Relaxed structures: CaHOF

Films of CaHOF with (100) faces were cut to different thicknesses. Each has the bulk's composition, and bare surfaces. Indices refer to the conventional cell of the ordered crystal (Pmn21). The in-plane lattice was held at the bulk's, and all atoms relaxed.

The (100) surface of CaHOF (Pmn21), 5.3 Å film, relaxed in HSE06:
12
Lattice="5.6079 0 0 0 4.9464 0 0 0 16.5184" pbc="T T F"
H 4.408 4.587 6.421
O 5.061 3.886 6.545
F 3.184 1.2 6.583
Ca 1.379 4.939 6.624
O 0.669 1.361 8.259
H 1.261 2.125 8.259
Ca 4.237 2.481 8.259
F 2.213 3.681 8.259
F 3.184 1.2 9.935
Ca 1.379 4.939 9.894
O 5.061 3.886 9.974
H 4.408 4.587 10.098

The (100) surface of CaHOF (Pmn21), 5.3 Å film, relaxed in PBEsol:
12
Lattice="5.5628 0 0 0 4.8722 0 0 0 16.5184" pbc="T T F"
H 4.339 4.591 6.492
F 3.181 1.154 6.602
O 4.985 3.852 6.569
Ca 1.37 4.831 6.63
O 0.688 1.324 8.259
H 1.304 2.094 8.259
Ca 4.225 2.436 8.259
F 2.184 3.579 8.259
F 3.181 1.154 9.917
O 4.985 3.852 9.949
Ca 1.37 4.831 9.888
H 4.339 4.591 10.027

The (100) surface of CaHOF (Pmn21), 5.3 Å film, relaxed in r2SCAN:
12
Lattice="5.5817 0 0 0 4.9233 0 0 0 16.5184" pbc="T T F"
H 4.375 4.608 6.471
F 3.164 1.212 6.601
O 5.012 3.883 6.556
Ca 1.387 4.883 6.618
O 0.675 1.328 8.259
H 1.286 2.081 8.259
Ca 4.226 2.462 8.259
F 2.213 3.647 8.259
F 3.164 1.212 9.917
Ca 1.387 4.883 9.9
O 5.012 3.883 9.963
H 4.375 4.608 10.048

The (100) surface of CaHOF (Pmn21), 5.3 Å film, relaxed in r2SCAN+rVV10:
12
Lattice="5.5612 0 0 0 4.8946 0 0 0 16.5184" pbc="T T F"
H 4.352 4.597 6.48
F 3.152 1.212 6.601
O 4.982 3.865 6.558
Ca 1.387 4.842 6.616
O 0.678 1.312 8.259
H 1.294 2.062 8.259
Ca 4.215 2.443 8.259
F 2.207 3.617 8.259
F 3.152 1.212 9.917
Ca 1.387 4.842 9.902
O 4.982 3.865 9.96
H 4.352 4.597 10.039

The (100) surface of CaHOF (Pmn21), 7.0 Å film, relaxed in HSE06:
16
Lattice="5.6079 0 0 0 4.9464 0 0 0 18.2777" pbc="T T F"
H 4.456 4.524 6.059
O 5.1 3.914 6.428
F 3.127 1.234 6.456
Ca 1.396 4.939 6.852
Ca 4.238 2.477 7.978
O 0.628 1.364 8.421
F 2.277 3.682 8.419
H 1.205 2.131 8.531
H 4.403 4.605 9.746
F 3.331 1.209 9.859
O 4.98 3.837 9.857
Ca 1.37 0.004 10.299
Ca 4.212 2.466 11.426
O 0.508 1.441 11.849
F 2.481 3.707 11.822
H 1.152 2.051 12.219

The (100) surface of CaHOF (Pmn21), 7.0 Å film, relaxed in PBEsol:
16
Lattice="5.5628 0 0 0 4.8722 0 0 0 18.2777" pbc="T T F"
H 4.343 4.622 6.274
F 3.132 1.168 6.472
O 4.986 3.917 6.503
Ca 1.395 4.801 6.85
Ca 4.226 2.415 8.001
O 0.655 1.319 8.393
F 2.24 3.563 8.439
H 1.25 2.096 8.511
F 3.323 1.127 9.839
H 4.312 4.532 9.766
O 4.908 3.755 9.884
Ca 1.337 4.851 10.277
Ca 4.168 2.365 11.427
O 0.576 1.481 11.775
F 2.431 3.604 11.805
H 1.22 2.186 12.004

The (100) surface of CaHOF (Pmn21), 7.0 Å film, relaxed in r2SCAN:
16
Lattice="5.5817 0 0 0 4.9233 0 0 0 18.2777" pbc="T T F"
H 4.372 4.615 6.182
F 3.085 1.241 6.457
O 5.002 3.949 6.483
Ca 1.398 4.856 6.844
Ca 4.216 2.438 7.996
O 0.634 1.326 8.401
F 2.268 3.64 8.447
H 1.217 2.088 8.534
H 4.364 4.55 9.744
F 3.314 1.178 9.83
O 4.947 3.787 9.877
Ca 1.366 4.9 10.281
Ca 4.183 2.394 11.434
O 0.58 1.487 11.795
F 2.496 3.703 11.82
H 1.21 2.153 12.096

The (100) surface of CaHOF (Pmn21), 7.0 Å film, relaxed in r2SCAN+rVV10:
16
Lattice="5.5612 0 0 0 4.8946 0 0 0 18.2777" pbc="T T F"
H 4.337 4.619 6.197
F 3.05 1.252 6.451
O 4.958 3.946 6.501
Ca 1.397 4.804 6.849
Ca 4.201 2.412 7.999
O 0.636 1.307 8.401
H 1.221 2.067 8.541
F 2.259 3.604 8.464
H 4.34 4.514 9.737
F 3.302 1.156 9.813
O 4.925 3.754 9.877
Ca 1.36 4.859 10.279
Ca 4.164 2.356 11.429
O 0.603 1.499 11.777
F 2.511 3.7 11.827
H 1.224 2.172 12.081

The (100) surface of CaHOF (Pmn21), 8.8 Å film, relaxed in HSE06:
20
Lattice="5.6079 0 0 0 4.9464 0 0 0 20.0369" pbc="T T F"
H 4.413 4.61 6.36
F 3.192 1.196 6.531
O 5.057 3.91 6.525
Ca 1.396 4.925 6.666
Ca 4.234 2.472 8.15
O 0.669 1.363 8.253
H 1.244 2.139 8.302
F 2.233 3.683 8.283
Ca 1.349 0.01 10.018
F 3.331 1.239 10.018
O 4.949 3.783 10.018
H 4.373 4.56 10.018
H 1.244 2.139 11.735
O 0.669 1.363 11.784
F 2.233 3.683 11.754
Ca 4.234 2.472 11.887
Ca 1.396 4.925 13.371
F 3.192 1.196 13.506
O 5.057 3.91 13.512
H 4.413 4.61 13.677

The (100) surface of CaHOF (Pmn21), 8.8 Å film, relaxed in PBEsol:
20
Lattice="5.5628 0 0 0 4.8722 0 0 0 20.0369" pbc="T T F"
H 4.339 4.618 6.452
F 3.184 1.158 6.552
O 4.979 3.88 6.574
Ca 1.387 4.817 6.685
Ca 4.216 2.422 8.168
O 0.686 1.338 8.254
H 1.277 2.126 8.303
F 2.203 3.588 8.305
Ca 1.325 0 10.018
F 3.329 1.175 10.018
O 4.894 3.725 10.018
H 4.31 4.521 10.018
H 1.277 2.126 11.734
F 2.203 3.588 11.732
O 0.686 1.338 11.783
Ca 4.216 2.422 11.869
Ca 1.387 4.817 13.352
F 3.184 1.158 13.484
O 4.979 3.88 13.463
H 4.339 4.618 13.585

The (100) surface of CaHOF (Pmn21), 8.8 Å film, relaxed in r2SCAN:
20
Lattice="5.5817 0 0 0 4.9233 0 0 0 20.0369" pbc="T T F"
H 4.374 4.635 6.421
F 3.166 1.213 6.544
O 5.003 3.911 6.555
Ca 1.403 4.867 6.665
O 0.675 1.344 8.245
Ca 4.216 2.448 8.164
H 1.257 2.118 8.3
F 2.234 3.658 8.301
Ca 1.348 0.002 10.018
F 3.316 1.23 10.018
O 4.928 3.759 10.018
H 4.351 4.539 10.018
H 1.257 2.118 11.737
F 2.234 3.658 11.736
O 0.675 1.344 11.792
Ca 4.216 2.448 11.873
Ca 1.403 4.867 13.372
F 3.166 1.213 13.493
O 5.003 3.911 13.482
H 4.374 4.635 13.616

The (100) surface of CaHOF (Pmn21), 8.8 Å film, relaxed in r2SCAN+rVV10:
20
Lattice="5.5612 0 0 0 4.8946 0 0 0 20.0369" pbc="T T F"
H 4.35 4.63 6.438
F 3.148 1.217 6.543
O 4.971 3.898 6.568
Ca 1.405 4.821 6.668
O 0.679 1.333 8.244
Ca 4.203 2.426 8.171
H 1.263 2.106 8.303
F 2.23 3.629 8.314
F 3.309 1.214 10.018
O 4.908 3.733 10.018
H 4.329 4.514 10.018
Ca 1.341 4.893 10.018
H 1.263 2.106 11.734
F 2.23 3.629 11.723
O 0.679 1.333 11.793
Ca 4.203 2.426 11.866
Ca 1.405 4.821 13.368
F 3.148 1.217 13.493
O 4.971 3.898 13.468
H 4.35 4.63 13.599
